Relaxed surfaces of Ag2CdGeTe3Se (Cm)

Miller indices refer to the conventional cell with roughly a = 8.9 Å, b = 9.0 Å, c = 7.7 Å, beta = 124.9°. A slab's termination, or an adsorbate's site, needn't be the most stable one. Unless it was free, the lattice is the bulk crystal's, which may come from another functional.

A (130) slab (8 Ag, 4 Cd, 4 Ge, 4 Se and 12 Te atoms), relaxed in r2SCAN+rVV10 with the first 12 atoms held:
32
Lattice="7.5614 0 0 -0.1788 11.6585 0 0 0 24.7835" pbc="T T F"
Te 3.933 9.297 10.391
Cd 1.28 8.325 10.789
Te 2.556 1.534 11.031
Ag 7.484 0.716 11.365
Se 1.111 5.81 11.821
Ge 6.411 5.067 12.126
Te -0.084 9.974 12.658
Ag 4.845 9.156 12.993
Te 6.573 2.644 13.12
Cd 3.919 1.672 13.518
Te 5.017 6.539 13.759
Ag 2.384 5.722 14.094
Te 2.408 0.573 7.251
Te 1.744 3.3 7.457
Te 0.678 7.907 8.086
Ag 0.278 10.536 8.275
Cd 6.922 3.182 8.874
Se 6.198 0.634 9.01
Ag 5.835 7.793 9.204
Ge 3.909 0.08 9.431
Te 5.119 5.081 9.855
Ag 2.369 4.161 10.116
Se 3.532 10.801 14.517
Ge 1.253 10.022 14.903
Te 2.678 3.343 15.44
Cd 6.953 6.157 15.727
Ag 0.06 2.286 15.776
Te 1.689 7.675 16.004
Ag 5.421 0.117 16.163
Te 0.233 11.404 16.822
Ge 4.736 2.531 16.939
Se 6.434 4.135 17.322

A (221) slab (16 Ag, 8 Cd, 8 Ge, 8 Se and 24 Te atoms), relaxed in r2SCAN+rVV10 with the first 23 atoms held:
64
Lattice="6.2093 0 0 0.3108 17.5183 0 0 0 30.0729" pbc="T T F"
Ag 4.761 7.532 11.766
Te 3.206 9.833 11.816
Te 6.058 3.552 13.834
Ag 1.812 5.494 13.835
Cd 1.508 1.232 13.914
Te 0.256 7.794 13.885
Ge 1.609 10.019 13.864
Se 0.248 11.995 13.87
Ag 1.764 14.112 13.978
Te 6.419 16.413 14.027
Te 3.061 10.133 16.046
Ag 5.025 12.074 16.046
Se 3.149 1.058 16.082
Cd 4.721 7.813 16.126
Te 3.469 14.375 16.097
Ge 4.822 16.599 16.075
Ag 4.666 3.175 16.189
Te 3.111 5.476 16.239
Ag 1.717 1.136 18.258
Te 0.161 3.437 18.308
Ge 1.514 5.661 18.287
Se 0.153 7.638 18.293
Te 6.274 16.713 18.257
Te 3.064 1.286 6.682
Se 3.434 9.929 6.932
Te 2.958 5.964 7.162
Te 3.065 14.439 7.293
Ag 3.973 3.542 7.821
Ge 4.152 8.042 8.03
Ag 4.349 12.134 7.951
Cd 4.609 16.756 7.991
Ag 1.853 1.141 9.092
Ag 2.24 10.017 9.24
Te 0.401 12.163 9.448
Te 6.097 3.218 9.523
Te 6.25 8.078 9.484
Ge 1.721 14.434 9.479
Cd 1.507 5.494 9.584
Se 0.507 16.507 9.601
Te 3.12 1.29 11.589
Te 3.223 14.474 11.642
Ag 5.044 16.572 11.639
Ge 4.618 3.41 11.658
Se 3.266 5.411 11.656
Cd 4.871 12.157 11.692
Cd 1.72 14.378 18.331
Ag 1.685 9.755 18.442
Te 6.31 12.05 18.459
Te 3.034 5.909 20.413
Se 3.418 14.314 20.443
Cd 4.522 3.544 20.465
Te 3.459 9.919 20.506
Ge 4.655 12.243 20.496
Te 3.09 1.031 20.643
Ag 5.366 7.7 20.74
Ag 5.2 16.258 20.795
Ag 1.304 14.434 21.922
Ge 0.993 1.281 22.06
Ag 0.912 5.578 22.105
Cd 1.123 9.81 22.128
Se 6.134 3.227 22.67
Te 6.007 12.291 22.689
Te 0.386 16.716 23.117
Te 6.087 7.712 23.354
